Relaxed structures: I4/mmm Ba2ZrO4(110) on Cmc21 Si2N2O(100)

2 cells of Ba2ZrO4(110) on 3 of Si2N2O(100), with [1-1-1] along [01-1]; the film is strained by +1.6% and −1.0% in the plane and −0.1% along its normal. The learned potential PET-MAD placed the film on the substrate, for up to three pairs of terminations. DFT then relaxed up to 6 Å on each side of the interface, with the rest of the substrate held and the rest of the film rigid, and the same atoms of each slab alone.

The interface (28 Ba, 60 N, 86 O, 60 Si and 14 Zr atoms), relaxed in r2SCAN+rVV10:
248
Lattice="4.8488 5.4893 0 -9.6977 5.4893 0 0 0 56" pbc="T T F"
O 0.34 1.614 6.694
O -4.509 7.104 6.694
O 0.34 7.103 6.694
Si 0.057 1.877 8.163
Si -4.791 7.366 8.163
Si 0.058 7.366 8.163
N -1.633 2.065 8.735
Si -2.449 3.494 8.722
Si 2.4 3.494 8.722
N -6.482 7.554 8.735
N -1.633 7.554 8.735
Si -2.449 8.983 8.722
N -4.09 3.452 8.759
N 0.759 3.452 8.759
N -4.09 8.941 8.759
N -6.495 4.841 9.253
N -1.646 4.841 9.253
N 3.203 4.841 9.253
N -8.952 6.225 9.351
N -4.103 6.225 9.351
N 0.746 6.225 9.351
Si -4.818 4.72 9.662
Si 0.031 4.72 9.662
Si -7.286 6.34 9.653
Si -2.437 6.34 9.653
Si 2.412 6.34 9.653
Si -4.818 10.209 9.662
O -4.625 4.321 11.227
O 0.223 4.321 11.227
O -6.991 6.635 11.226
O -2.143 6.635 11.226
O 2.706 6.635 11.226
O -4.625 9.81 11.227
Si -4.85 4.659 12.796
Si -0.001 4.659 12.796
Si -7.274 6.319 12.796
Si -2.426 6.319 12.796
Si 2.423 6.319 12.796
Si -4.85 10.149 12.796
N -6.524 4.807 13.158
N -1.675 4.807 13.158
N 3.174 4.807 13.158
N -8.949 6.172 13.158
N -4.1 6.172 13.158
N 0.749 6.172 13.158
N -1.675 2.062 13.735
N -4.1 3.427 13.735
N 0.749 3.427 13.735
N -6.524 7.551 13.735
N -1.675 7.551 13.735
N -4.1 8.916 13.735
Si -0.001 1.915 14.097
Si -2.425 3.575 14.097
Si 2.423 3.575 14.097
Si -4.85 7.404 14.097
Si -0.001 7.404 14.097
Si -2.426 9.064 14.097
O 0.255 1.574 15.665
O -2.17 3.915 15.665
O 2.679 3.915 15.665
O -4.594 7.064 15.665
O 0.255 7.063 15.665
O -2.17 9.405 15.665
Si -0.001 1.915 17.233
Si -2.425 3.575 17.233
Si 2.423 3.575 17.233
Si -4.85 7.404 17.233
Si -0.001 7.404 17.233
Si -2.426 9.064 17.233
N -1.675 2.062 17.595
N -4.1 3.427 17.595
N 0.749 3.427 17.595
N -6.524 7.551 17.595
N -1.675 7.551 17.595
N -4.1 8.916 17.595
N -6.524 4.807 18.172
N -1.675 4.807 18.172
N 3.174 4.807 18.172
N -8.949 6.172 18.172
N -4.1 6.172 18.172
N 0.749 6.172 18.172
Si -4.85 4.659 18.534
Si -0.001 4.659 18.534
Si -7.274 6.319 18.534
Si -2.426 6.319 18.534
Si 2.423 6.319 18.534
Si -4.85 10.149 18.534
O -4.594 4.319 20.102
O 0.255 4.319 20.102
O -7.019 6.66 20.102
O -2.17 6.66 20.102
O 2.679 6.66 20.102
O -4.594 9.808 20.102
Si -4.85 4.659 21.67
Si -0.001 4.659 21.67
Si -7.274 6.319 21.67
Si -2.426 6.319 21.67
Si 2.423 6.319 21.67
Si -4.85 10.149 21.67
N -6.524 4.807 22.032
N -1.675 4.807 22.032
N 3.174 4.807 22.032
N -8.949 6.172 22.032
N -4.1 6.172 22.032
N 0.749 6.172 22.032
N -1.675 2.062 22.609
N -4.1 3.427 22.609
N 0.749 3.427 22.609
N -6.524 7.551 22.609
N -1.675 7.551 22.609
N -4.1 8.916 22.609
Si -0.001 1.915 22.971
Si -2.425 3.575 22.971
Si 2.423 3.575 22.971
Si -4.85 7.404 22.971
Si -0.001 7.404 22.971
Si -2.426 9.064 22.971
O -2.177 3.882 24.543
O 2.571 3.963 24.535
O -4.536 6.992 24.496
O -2.114 9.426 24.527
O 0.248 1.673 24.564
O 0.281 7.063 24.56
Si -4.874 7.38 26.026
Si -2.431 3.575 26.113
Si 2.391 3.556 26.096
Si 0.05 7.389 26.144
Si -2.391 9.048 26.078
Si -0.004 1.932 26.15
N -6.56 7.505 26.291
N -4.078 8.874 26.361
N -1.672 2.071 26.534
N -4.09 3.427 26.524
N -1.641 7.546 26.471
N 0.746 3.432 26.669
N 3.22 4.737 26.992
N -1.711 4.869 26.98
N -8.947 6.129 26.991
N -4.166 6.184 27.03
N -6.538 4.751 27.116
N 0.819 6.199 27.182
Si -4.803 10.082 27.345
Si -7.269 6.328 27.357
Si -2.491 6.357 27.376
Si -4.834 4.652 27.506
Si -0.08 4.734 27.526
Si 2.555 6.241 27.482
O -7.026 6.792 28.846
O -4.509 9.651 28.893
O 3.132 6.363 29.015
O -2.429 6.749 28.966
O -4.573 4.419 29.097
O -0.308 4.646 29.141
Ba -2.092 9.352 30.143
Ba -5.08 7.236 30.221
Ba -3.138 2.351 30.408
Ba 0.962 2.814 30.378
Zr 4.436 5.211 30.596
Zr -1.676 5.673 30.577
O 3.002 3.91 30.993
O -8.225 5.888 30.99
O -0.407 6.932 31.158
O -1.643 4.046 31.826
O -1.048 1.188 31.861
O -3.083 6.505 31.853
O -4.301 9.215 31.909
Zr -1.192 2.541 33.443
Zr -3.611 8.011 33.393
O 0.736 3.271 33.501
Ba -7.857 6.026 33.512
O -1.713 8.889 33.505
O -3.184 1.944 33.632
Ba 3.062 4.338 33.56
Ba -4.178 4.51 33.561
O -5.488 7.077 33.62
Ba -0.529 6.18 33.672
O -0.568 1.165 34.928
O -1.779 3.909 34.929
O -2.992 6.655 34.928
O -4.203 9.398 34.929
Ba -2.96 1.734 36.406
Ba 0.613 3.343 36.406
O -4.309 4.422 36.404
O 2.964 4.422 36.404
Zr -2.386 5.282 36.405
O -7.736 6.142 36.407
O -0.463 6.142 36.407
Ba -5.385 7.223 36.406
Ba -1.811 8.832 36.406
Zr -4.811 10.772 36.405
O -0.566 1.165 37.883
O -1.78 3.91 37.882
O -2.991 6.654 37.883
O -4.204 9.399 37.882
Zr -1.174 2.538 39.359
O 0.75 3.398 39.36
Ba -4.173 4.479 39.36
Ba 3.101 4.479 39.36
Ba -7.872 6.088 39.36
Ba -0.599 6.088 39.36
O -5.521 7.166 39.358
O 1.752 7.166 39.358
Zr -3.598 8.027 39.359
O -1.675 8.887 39.36
O -0.568 1.165 40.835
O -1.779 3.909 40.836
O -2.992 6.655 40.835
O -4.203 9.398 40.836
Ba -2.96 1.734 42.313
Ba 0.613 3.343 42.314
O -4.309 4.422 42.312
O 2.964 4.422 42.312
Zr -2.386 5.282 42.312
O -7.736 6.142 42.314
O -0.463 6.142 42.314
Ba -5.385 7.223 42.313
Ba -1.811 8.832 42.314
Zr -4.811 10.772 42.312
O -0.566 1.165 43.79
O -1.78 3.91 43.789
O -2.991 6.654 43.79
O -4.204 9.399 43.789
Zr -1.158 2.509 45.294
O 0.765 3.395 45.303
Ba -4.165 4.496 45.258
Ba 3.109 4.496 45.258
Ba -7.887 6.099 45.258
Ba -0.614 6.099 45.258
O -5.533 7.17 45.312
O 1.741 7.17 45.312
Zr -3.583 7.999 45.294
O -1.659 8.884 45.303
O -1.823 4.039 46.583
O -4.248 9.528 46.583
O -0.612 1.272 46.843
O -3.036 6.761 46.843
Ba 0.747 3.221 48.217
Ba -5.379 7.047 48.212
Ba 1.895 7.047 48.212
Ba -1.678 8.71 48.217
O -4.291 4.647 48.267
O 2.982 4.647 48.267
Zr -2.26 5.001 48.255
O -7.916 6.282 48.285
O -0.642 6.282 48.285
Zr -4.684 10.491 48.255
O -1.595 3.493 49.298
O -4.019 8.982 49.298

The strained slab of I4/mmm Ba2ZrO4(110) alone (28 Ba, 56 O and 14 Zr atoms), relaxed in r2SCAN+rVV10:
98
Lattice="4.8488 5.4893 0 -9.6977 5.4893 0 0 0 33.6" pbc="T T F"
O -1.595 3.523 6.859
O -4.02 9.012 6.859
Ba 0.739 3.24 7.949
O -4.286 4.655 7.916
O 2.987 4.655 7.916
Zr -2.258 5.024 7.917
O -7.906 6.291 7.902
O -0.633 6.291 7.902
Ba -5.371 7.073 7.949
Ba 1.902 7.073 7.949
Ba -1.686 8.729 7.949
Zr -4.683 10.513 7.917
O -0.6 1.271 9.32
O -3.025 6.761 9.32
O -1.812 4.036 9.572
O -4.236 9.525 9.572
O -5.519 7.178 10.848
O 1.755 7.177 10.848
Zr -1.15 2.514 10.869
O 0.77 3.395 10.857
Ba -4.154 4.504 10.902
Ba 3.119 4.504 10.902
Ba -7.885 6.102 10.902
Ba -0.612 6.102 10.902
Zr -3.575 8.004 10.869
O -1.655 8.885 10.857
O -0.56 1.171 12.368
O -1.77 3.914 12.369
O -2.984 6.66 12.368
O -4.195 9.404 12.369
Ba -2.952 1.739 13.846
Ba 0.622 3.348 13.846
O -4.301 4.427 13.844
O 2.973 4.427 13.844
Zr -2.378 5.288 13.845
O -7.728 6.148 13.846
O -0.454 6.148 13.846
Ba -5.376 7.229 13.846
Ba -1.803 8.838 13.846
Zr -4.802 10.777 13.845
O -0.558 1.17 15.322
O -1.772 3.915 15.321
O -2.983 6.659 15.322
O -4.196 9.405 15.321
Zr -1.166 2.543 16.798
O 0.758 3.403 16.8
Ba -4.164 4.484 16.799
Ba 3.109 4.484 16.799
Ba -7.864 6.093 16.8
Ba -0.591 6.093 16.8
O -5.513 7.172 16.798
O 1.76 7.172 16.798
Zr -3.59 8.032 16.798
O -1.667 8.892 16.8
O -0.56 1.171 18.275
O -1.77 3.914 18.276
O -2.984 6.66 18.275
O -4.195 9.404 18.276
Ba -2.952 1.739 19.753
Ba 0.622 3.348 19.753
O -4.301 4.427 19.751
O 2.973 4.427 19.751
Zr -2.378 5.288 19.752
O -7.728 6.148 19.753
O -0.454 6.148 19.753
Ba -5.376 7.229 19.753
Ba -1.803 8.838 19.753
Zr -4.802 10.777 19.752
O -0.558 1.17 21.23
O -1.772 3.915 21.229
O -2.983 6.659 21.23
O -4.196 9.405 21.229
Zr -1.15 2.514 22.734
O 0.773 3.4 22.743
Ba -4.156 4.502 22.697
Ba 3.117 4.501 22.697
Ba -7.879 6.104 22.698
Ba -0.606 6.104 22.698
Zr -3.575 8.004 22.734
O -1.651 8.889 22.743
O -5.524 7.175 22.752
O 1.749 7.175 22.752
O -1.815 4.044 24.023
O -4.24 9.533 24.023
O -0.604 1.277 24.282
O -3.028 6.766 24.282
Ba 0.755 3.226 25.657
O -4.283 4.652 25.706
O 2.99 4.652 25.706
Zr -2.251 5.006 25.695
O -7.907 6.287 25.725
O -0.634 6.287 25.725
Ba -5.37 7.053 25.652
Ba 1.903 7.053 25.652
Ba -1.669 8.716 25.657
Zr -4.676 10.496 25.695
O -1.587 3.498 26.738
O -4.011 8.987 26.738
